Relaxed surfaces of NbTi3C4 (Pm-3m)

Miller indices refer to the conventional cell with roughly a = 4.4 Å. A slab's termination, or an adsorbate's site, needn't be the most stable one. Unless it was free, the lattice is the bulk crystal's, which may come from another functional.

A (100) slab (8 C, 2 Nb and 6 Ti atoms), relaxed in RPBE with the first 8 atoms held:
16
Lattice="4.4 0 0 0 4.4 0 0 0 21.3801" pbc="T T F"
C 0 0 6.092
C 2.2 2.2 6.131
Ti 2.2 0 6.23
Ti 0 2.2 6.23
Nb 0 0 8.34
C 2.2 0 8.34
C 0 2.2 8.34
Ti 2.2 2.2 8.34
Ti 2.2 0 10.507
Ti 0 2.2 10.507
C 2.2 2.2 10.546
C 0 0 10.564
Nb 0 0 12.632
Ti 2.2 2.2 12.625
C 2.2 0 12.782
C 0 2.2 12.782

A (100) slab (8 C, 2 Nb and 6 Ti atoms), relaxed in RPBE with the first 8 atoms held:
16
Lattice="4.4 0 0 0 4.4 0 0 0 21.3801" pbc="T T F"
C 2.2 0 6.094
C 0 2.2 6.094
Nb 0 0 6.25
Ti 2.2 2.2 6.251
C 0 0 8.34
Ti 2.2 0 8.34
Ti 0 2.2 8.34
C 2.2 2.2 8.34
Nb 0 0 10.515
C 2.2 0 10.541
C 0 2.2 10.541
Ti 2.2 2.2 10.524
Ti 2.2 0 12.641
Ti 0 2.2 12.641
C 2.2 2.2 12.74
C 0 0 12.777

A (100) slab with H added as an adsorbate (16 C, 1 H, 4 Nb and 12 Ti atoms), relaxed in RPBE with the first 16 atoms held:
33
Lattice="4.4 4.4 0 -4.4 4.4 0 0 0 21.3801" pbc="T T F"
C 0 2.2 6.094
C -2.2 4.4 6.094
C 2.2 4.4 6.094
C 0 6.6 6.094
Nb 0 0 6.25
Ti -2.2 2.2 6.251
Ti 2.2 2.2 6.251
Nb 0 4.4 6.25
C 0 0 8.34
C -2.2 2.2 8.34
Ti 0 2.2 8.34
C 2.2 2.2 8.34
Ti -2.2 4.4 8.34
C 0 4.4 8.34
Ti 2.2 4.4 8.34
Ti 0 6.6 8.34
Nb 0 0 10.51
Ti -2.2 2.201 10.489
C 0.004 2.201 10.549
Ti 2.2 2.2 10.518
C -2.2 4.404 10.549
Nb 0 4.4 10.51
C 2.201 4.396 10.549
C -0.004 6.601 10.549
Ti -0.042 2.2 12.625
Ti -2.2 4.358 12.625
Ti 2.2 4.443 12.626
Ti 0.043 6.6 12.626
C -2.198 2.202 12.746
C 0.001 0.001 12.782
C 2.202 2.202 12.804
C 0.002 4.402 12.782
H 2.18 2.18 13.929

A (100) slab with H added as an adsorbate (16 C, 1 H, 4 Nb and 12 Ti atoms), relaxed in RPBE with the first 16 atoms held:
33
Lattice="4.4 4.4 0 -4.4 4.4 0 0 0 21.3801" pbc="T T F"
C 0 0 6.092
C -2.2 2.2 6.131
C 2.2 2.2 6.131
C 0 4.4 6.092
Ti 0 2.2 6.23
Ti -2.2 4.4 6.23
Ti 2.2 4.4 6.23
Ti 0 6.6 6.23
Nb 0 0 8.34
Ti -2.2 2.2 8.34
C 0 2.2 8.34
Ti 2.2 2.2 8.34
C -2.2 4.4 8.34
Nb 0 4.4 8.34
C 2.2 4.4 8.34
C 0 6.6 8.34
Ti -0.001 2.201 10.496
Ti -2.2 4.4 10.503
Ti 2.201 4.4 10.503
Ti 0 6.6 10.49
C 0.001 0.005 10.566
C -2.193 2.2 10.553
C 2.192 2.2 10.553
C 0.001 4.396 10.565
Nb 0.002 4.449 12.614
Ti -2.174 6.6 12.608
Ti 2.179 6.6 12.608
Nb 0.002 8.752 12.614
C -2.195 4.401 12.773
C 2.204 4.401 12.773
C 0.003 6.601 12.797
C 0.003 2.202 12.906
H -0.019 2.196 14.034
